Relaxed structures: KCs3BrICl2

Shear strain was applied to KCs3BrICl2 between [001] and [100]. The strain is the decrease of the right angle between them, in hundredths of a radian. Only the atoms relaxed in the strained cells.

KCs3BrICl2 (P4/mmm), unstable to distortion according to a learned potential, relaxed in PBEsol (VASP):
{"group": "P4/mmm", "cell": {"a": 7.167, "c": 6.96}, "sites": [["Br", "1a", 0, 0, 0], ["Cl", "2e", 0, 0.5, 0.5], ["Cs", "1b", 0, 0, 0.5], ["Cs", "2f", 0, 0.5, 0], ["I", "1c", 0.5, 0.5, 0], ["K", "1d", 0.5, 0.5, 0.5]]}

KCs3BrICl2 (P4/mmm), +1.5% shear strain between [001] and [100], relaxed in PBEsol (VASP):
{"group": "P2/m", "cell": {"a": 6.96, "b": 7.167, "c": 7.167, "beta": 90.86}, "sites": [["Br", "1a", 0, 0, 0], ["Cl", "1e", 0.5, 0.5, 0], ["Cl", "1g", 0.5, 0, 0.5], ["Cs", "1b", 0, 0.5, 0], ["Cs", "1c", 0, 0, 0.5], ["Cs", "1d", 0.5, 0, 0], ["I", "1f", 0, 0.5, 0.5], ["K", "1h", 0.5, 0.5, 0.5]]}

KCs3BrICl2 (P4/mmm), +3% shear strain between [001] and [100], relaxed in PBEsol (VASP):
{"group": "P2/m", "cell": {"a": 6.961, "b": 7.167, "c": 7.168, "beta": 91.72}, "sites": [["Br", "1a", 0, 0, 0], ["Cl", "1e", 0.5, 0.5, 0], ["Cl", "1g", 0.5, 0, 0.5], ["Cs", "1b", 0, 0.5, 0], ["Cs", "1c", 0, 0, 0.5], ["Cs", "1d", 0.5, 0, 0], ["I", "1f", 0, 0.5, 0.5], ["K", "1h", 0.5, 0.5, 0.5]]}

KCs3BrICl2 (P4/mmm), +4.5% shear strain between [001] and [100], relaxed in PBEsol (VASP):
{"group": "P2/m", "cell": {"a": 6.962, "b": 7.167, "c": 7.169, "beta": 92.58}, "sites": [["Br", "1a", 0, 0, 0], ["Cl", "1e", 0.5, 0.5, 0], ["Cl", "1g", 0.5, 0, 0.5], ["Cs", "1b", 0, 0.5, 0], ["Cs", "1c", 0, 0, 0.5], ["Cs", "1d", 0.5, 0, 0], ["I", "1f", 0, 0.5, 0.5], ["K", "1h", 0.5, 0.5, 0.5]]}
